Relaxed structures: I4/mmm CaO2(001) on Fm-3m Na2Te(110)

10 cells of CaO2(001) on 3 of Na2Te(110), with [120] along [001]; the film is strained by +4.7% and −1.3% in the plane and −1.3% along its normal. The learned potential PET-MAD placed the film on the substrate, for up to three pairs of terminations. DFT then relaxed up to 6 Å on each side of the interface, with the rest of the substrate held and the rest of the film rigid, and the same atoms of each slab alone.

The interface (60 Ca, 48 Na, 120 O and 24 Te atoms), relaxed in r2SCAN+rVV10:
252
Lattice="0 7.2235 0 -15.3233 0 0 0 0 51.2" pbc="T T F"
Na -15.314 1.986 6.726
Na -10.206 1.986 6.726
Na -5.098 1.986 6.726
Te -12.759 3.611 6.664
Te -7.651 3.611 6.664
Te -2.543 3.611 6.664
Na -15.314 5.235 6.731
Na -10.206 5.235 6.731
Na -5.099 5.235 6.731
Te -10.217 0.002 9.104
Te -5.109 0.002 9.104
Te -0.001 0.002 9.104
Na -12.768 1.823 9.171
Na -7.66 1.823 9.171
Na -2.553 1.823 9.171
Na -12.77 5.4 9.168
Na -7.663 5.4 9.168
Na -2.555 5.4 9.168
Na -10.216 1.806 11.712
Na -5.108 1.806 11.712
Na 0 1.806 11.712
Te -12.769 3.612 11.712
Te -7.662 3.612 11.712
Te -2.554 3.612 11.712
Na -10.216 5.418 11.712
Na -5.108 5.418 11.712
Na 0 5.418 11.712
Te -10.216 0 14.266
Te -5.108 0 14.266
Te 0 0 14.266
Na -12.769 1.806 14.266
Na -7.662 1.806 14.266
Na -2.554 1.806 14.266
Na -12.769 5.418 14.266
Na -7.662 5.418 14.266
Na -2.554 5.418 14.266
Na -10.216 1.806 16.82
Na -5.108 1.806 16.82
Na 0 1.806 16.82
Te -12.769 3.612 16.82
Te -7.662 3.612 16.82
Te -2.554 3.612 16.82
Na -10.216 5.418 16.82
Na -5.108 5.418 16.82
Na 0 5.418 16.82
Te -10.216 0 19.374
Te -5.108 0 19.374
Te 0 0 19.374
Na -12.769 1.806 19.374
Na -7.662 1.806 19.374
Na -2.554 1.806 19.374
Na -12.769 5.418 19.374
Na -7.662 5.418 19.374
Na -2.554 5.418 19.374
Na -15.313 1.897 21.786
Na -15.297 5.413 21.836
Na -5.089 1.872 21.881
Te -2.526 3.657 21.946
Na -10.234 5.36 21.949
Na -5.091 5.391 21.863
Na -10.215 1.774 21.975
Te -12.744 3.586 22.007
Te -7.703 3.562 22.054
Te -15.248 0.108 24.142
Te -4.982 0.05 24.208
Na -2.476 5.693 24.387
Na -2.393 1.87 24.493
Na -7.393 5.418 24.503
Te -10.559 7.093 24.617
Na -13.151 5.235 24.653
Na -7.73 1.5 24.791
Na -12.902 1.99 24.759
O -8.915 6.604 25.642
O -12.324 3.982 26.483
O -9.135 2.369 26.678
O -7.066 4.878 26.69
O -1.111 2.33 26.775
O -4.043 3.702 26.834
O -13.271 0.949 26.865
O -15.175 5.224 26.867
O -2.874 6.752 26.91
O -6.219 0.99 27.055
Ca -5.143 6.12 27.243
Ca -9.485 4.713 27.31
Ca -0.215 0.246 27.353
Ca -8.32 0.32 27.704
Ca -11.129 1.711 27.696
Ca -14.227 3.215 27.734
Ca -3.273 1.69 27.779
Ca -1.985 4.672 27.75
Ca -12.548 6.089 27.779
Ca -6.347 3.124 27.864
O -11.818 3.901 27.903
O -8.763 2.596 28.122
O -7.333 5.412 28.066
O -10.441 6.779 28.186
O -5.446 1.01 28.341
O -13.436 1.093 28.348
O -1.148 2.58 28.261
O -4.243 4.128 28.265
O -14.759 5.386 28.305
O -2.267 6.874 28.291
O -8.177 0.206 30.076
O -0.58 0.204 30.091
O -11.332 1.732 30.094
O -3.656 1.673 30.1
O -14.382 3.082 30.103
O -6.745 3.09 30.112
O -9.732 4.478 30.072
O -2.083 4.484 30.098
O -12.806 5.897 30.1
O -5.13 5.925 30.08
Ca -10.385 6.735 30.506
Ca -2.703 6.755 30.738
Ca -5.758 0.945 30.75
Ca -13.409 0.985 30.821
Ca -1.123 2.397 30.844
Ca -14.964 5.328 30.765
Ca -7.267 5.316 30.828
Ca -8.819 2.428 30.87
Ca -4.182 3.884 30.864
Ca -11.812 3.894 30.979
O -7.855 0.326 31.525
O -0.194 0.326 31.525
O -10.92 1.77 31.525
O -3.258 1.77 31.525
O -13.984 3.215 31.525
O -6.323 3.215 31.525
O -9.388 4.66 31.525
O -1.726 4.66 31.525
O -12.452 6.104 31.525
O -4.791 6.104 31.525
O -13.218 1.048 33.3
O -5.556 1.048 33.3
O -8.621 2.493 33.3
O -0.96 2.493 33.3
O -11.686 3.938 33.3
O -4.024 3.938 33.3
O -14.75 5.383 33.3
O -7.089 5.383 33.3
O -10.153 6.827 33.3
O -2.492 6.827 33.3
Ca -7.855 0.327 34.05
Ca -0.193 0.327 34.05
Ca -10.92 1.771 34.05
Ca -3.258 1.771 34.05
Ca -13.984 3.216 34.05
Ca -6.323 3.216 34.05
Ca -9.387 4.661 34.05
Ca -1.726 4.661 34.05
Ca -12.452 6.105 34.05
Ca -4.79 6.105 34.05
O -13.218 1.048 34.799
O -5.557 1.048 34.799
O -8.621 2.493 34.799
O -0.96 2.493 34.799
O -11.686 3.937 34.799
O -4.024 3.937 34.799
O -14.751 5.382 34.799
O -7.089 5.382 34.799
O -10.154 6.827 34.799
O -2.492 6.827 34.799
O -7.855 0.326 36.574
O -0.193 0.326 36.574
O -10.92 1.771 36.574
O -3.258 1.771 36.574
O -13.984 3.215 36.574
O -6.323 3.215 36.574
O -9.387 4.66 36.574
O -1.726 4.66 36.574
O -12.452 6.105 36.574
O -4.79 6.105 36.574
Ca -13.218 1.049 37.324
Ca -5.557 1.049 37.324
Ca -8.621 2.494 37.324
Ca -0.96 2.494 37.324
Ca -11.686 3.938 37.324
Ca -4.024 3.938 37.324
Ca -14.751 5.383 37.324
Ca -7.089 5.383 37.324
Ca -10.154 6.828 37.324
Ca -2.492 6.828 37.324
O -7.855 0.326 38.074
O -0.194 0.326 38.074
O -10.92 1.77 38.074
O -3.258 1.77 38.074
O -13.984 3.215 38.074
O -6.323 3.215 38.074
O -9.388 4.66 38.074
O -1.726 4.66 38.074
O -12.452 6.104 38.074
O -4.791 6.104 38.074
O -13.218 1.048 39.849
O -5.556 1.048 39.849
O -8.621 2.493 39.849
O -0.96 2.493 39.849
O -11.686 3.938 39.849
O -4.024 3.938 39.849
O -14.75 5.383 39.849
O -7.089 5.383 39.849
O -10.153 6.827 39.849
O -2.492 6.827 39.849
Ca -8.029 0.268 40.546
Ca -0.368 0.268 40.546
Ca -11.094 1.712 40.546
Ca -3.432 1.712 40.546
Ca -14.159 3.157 40.546
Ca -6.497 3.157 40.546
Ca -9.562 4.601 40.546
Ca -1.9 4.601 40.546
Ca -12.626 6.046 40.546
Ca -4.965 6.046 40.546
O -13.597 0.925 41.289
O -5.935 0.925 41.289
O -9 2.37 41.289
O -1.338 2.37 41.289
O -12.064 3.814 41.289
O -4.403 3.814 41.289
O -15.129 5.259 41.289
O -7.467 5.259 41.289
O -10.532 6.704 41.289
O -2.87 6.704 41.289
O -7.896 0.321 43.083
O -0.235 0.321 43.083
O -10.961 1.766 43.083
O -3.299 1.766 43.083
O -14.025 3.21 43.083
O -6.364 3.21 43.083
O -9.429 4.655 43.083
O -1.767 4.655 43.083
O -12.493 6.1 43.083
O -4.832 6.1 43.083
Ca -13.376 0.999 43.754
Ca -5.714 0.999 43.754
Ca -8.778 2.444 43.754
Ca -1.117 2.444 43.754
Ca -11.843 3.889 43.754
Ca -4.181 3.889 43.754
Ca -14.908 5.333 43.754
Ca -7.246 5.333 43.754
Ca -10.311 6.778 43.754
Ca -2.649 6.778 43.754
O -8.169 0.218 44.56
O -0.508 0.218 44.56
O -11.234 1.663 44.56
O -3.572 1.663 44.56
O -14.299 3.107 44.56
O -6.637 3.107 44.56
O -9.702 4.552 44.56
O -2.04 4.552 44.56
O -12.766 5.997 44.56
O -5.105 5.997 44.56

The strained slab of I4/mmm CaO2(001) alone (60 Ca and 120 O atoms), relaxed in r2SCAN+rVV10:
180
Lattice="0 7.2235 0 -15.3233 0 0 0 0 32" pbc="T T F"
O -5.725 0.825 7.155
O -13.741 0.937 7.229
O -8.789 2.27 7.156
O -1.482 2.381 7.23
O -11.854 3.714 7.155
O -4.546 3.826 7.229
O -14.919 5.159 7.156
O -7.611 5.271 7.23
O -2.66 6.604 7.156
O -10.676 6.716 7.229
Ca -0.56 0.305 7.901
Ca -3.625 1.75 7.9
Ca -6.689 3.195 7.903
Ca -9.754 4.639 7.9
Ca -12.819 6.084 7.901
Ca -7.912 0.24 8.009
Ca -10.976 1.684 8.009
Ca -14.041 3.129 8.009
Ca -1.783 4.574 8.01
Ca -4.847 6.018 8.009
O -13.155 1.042 8.607
O -5.811 1.131 8.625
O -0.896 2.487 8.608
O -8.875 2.576 8.625
O -3.962 3.931 8.607
O -11.94 4.02 8.624
O -7.025 5.377 8.608
O -15.005 5.465 8.625
O -10.09 6.82 8.607
O -2.746 6.91 8.625
O -8.285 0.198 10.411
O -0.519 0.157 10.389
O -11.349 1.642 10.411
O -3.583 1.602 10.389
O -6.649 3.046 10.389
O -14.414 3.087 10.411
O -9.713 4.491 10.389
O -2.156 4.532 10.411
O -12.778 5.936 10.389
O -5.22 5.976 10.411
Ca -13.458 0.972 11.059
Ca -5.704 0.965 11.146
Ca -8.769 2.409 11.147
Ca -1.199 2.416 11.058
Ca -11.834 3.854 11.147
Ca -4.263 3.861 11.06
Ca -14.899 5.299 11.146
Ca -7.329 5.306 11.058
Ca -2.64 6.744 11.147
Ca -10.393 6.75 11.059
O -7.862 0.318 11.832
O -0.2 0.318 11.832
O -10.926 1.762 11.832
O -3.265 1.762 11.832
O -13.991 3.207 11.832
O -6.329 3.207 11.832
O -9.394 4.652 11.832
O -1.732 4.652 11.832
O -12.459 6.096 11.832
O -4.797 6.096 11.832
O -13.225 1.04 13.607
O -5.563 1.04 13.607
O -8.628 2.485 13.607
O -0.966 2.485 13.607
O -11.692 3.93 13.607
O -4.031 3.93 13.607
O -14.757 5.374 13.607
O -7.095 5.374 13.607
O -10.16 6.819 13.607
O -2.498 6.819 13.607
Ca -7.862 0.318 14.357
Ca -0.2 0.318 14.357
Ca -10.926 1.763 14.357
Ca -3.265 1.763 14.357
Ca -13.991 3.208 14.357
Ca -6.329 3.208 14.357
Ca -9.394 4.652 14.357
Ca -1.732 4.652 14.357
Ca -12.459 6.097 14.357
Ca -4.797 6.097 14.357
O -13.225 1.04 15.107
O -5.563 1.04 15.107
O -8.628 2.485 15.107
O -0.966 2.485 15.107
O -11.693 3.929 15.107
O -4.031 3.929 15.107
O -14.757 5.374 15.107
O -7.096 5.374 15.107
O -10.16 6.819 15.107
O -2.499 6.819 15.107
O -7.861 0.318 16.881
O -0.2 0.318 16.881
O -10.926 1.763 16.881
O -3.264 1.763 16.881
O -13.991 3.207 16.881
O -6.329 3.207 16.881
O -9.394 4.652 16.881
O -1.732 4.652 16.881
O -12.458 6.097 16.881
O -4.797 6.097 16.881
Ca -13.225 1.041 17.631
Ca -5.563 1.041 17.631
Ca -8.628 2.485 17.631
Ca -0.966 2.485 17.631
Ca -11.692 3.93 17.631
Ca -4.031 3.93 17.631
Ca -14.757 5.375 17.631
Ca -7.095 5.375 17.631
Ca -10.16 6.819 17.631
Ca -2.498 6.819 17.631
O -7.862 0.318 18.381
O -0.2 0.318 18.381
O -10.926 1.762 18.381
O -3.265 1.762 18.381
O -13.991 3.207 18.381
O -6.329 3.207 18.381
O -9.394 4.652 18.381
O -1.732 4.652 18.381
O -12.459 6.096 18.381
O -4.797 6.096 18.381
O -13.225 1.04 20.156
O -5.563 1.04 20.156
O -8.628 2.485 20.156
O -0.966 2.485 20.156
O -11.692 3.93 20.156
O -4.031 3.93 20.156
O -14.757 5.374 20.156
O -7.095 5.374 20.156
O -10.16 6.819 20.156
O -2.498 6.819 20.156
Ca -8.036 0.259 20.854
Ca -0.374 0.259 20.854
Ca -11.1 1.704 20.854
Ca -3.439 1.704 20.854
Ca -14.165 3.149 20.854
Ca -6.503 3.149 20.854
Ca -9.568 4.593 20.854
Ca -1.906 4.593 20.854
Ca -12.633 6.038 20.854
Ca -4.971 6.038 20.854
O -13.603 0.917 21.596
O -5.942 0.917 21.596
O -9.006 2.361 21.596
O -1.345 2.361 21.596
O -12.071 3.806 21.596
O -4.409 3.806 21.596
O -15.135 5.251 21.596
O -7.474 5.251 21.596
O -10.539 6.696 21.596
O -2.877 6.696 21.596
O -7.903 0.313 23.39
O -0.241 0.313 23.39
O -10.967 1.757 23.39
O -3.306 1.757 23.39
O -14.032 3.202 23.39
O -6.37 3.202 23.39
O -9.435 4.647 23.39
O -1.773 4.647 23.39
O -12.5 6.092 23.39
O -4.838 6.092 23.39
Ca -13.382 0.991 24.061
Ca -5.72 0.991 24.061
Ca -8.785 2.436 24.061
Ca -1.123 2.436 24.061
Ca -11.85 3.88 24.061
Ca -4.188 3.88 24.061
Ca -14.914 5.325 24.061
Ca -7.253 5.325 24.061
Ca -10.317 6.77 24.061
Ca -2.656 6.77 24.061
O -8.176 0.21 24.867
O -0.514 0.21 24.867
O -11.24 1.655 24.867
O -3.579 1.655 24.867
O -14.305 3.099 24.867
O -6.643 3.099 24.867
O -9.708 4.544 24.867
O -2.046 4.544 24.867
O -12.773 5.989 24.867
O -5.111 5.989 24.867
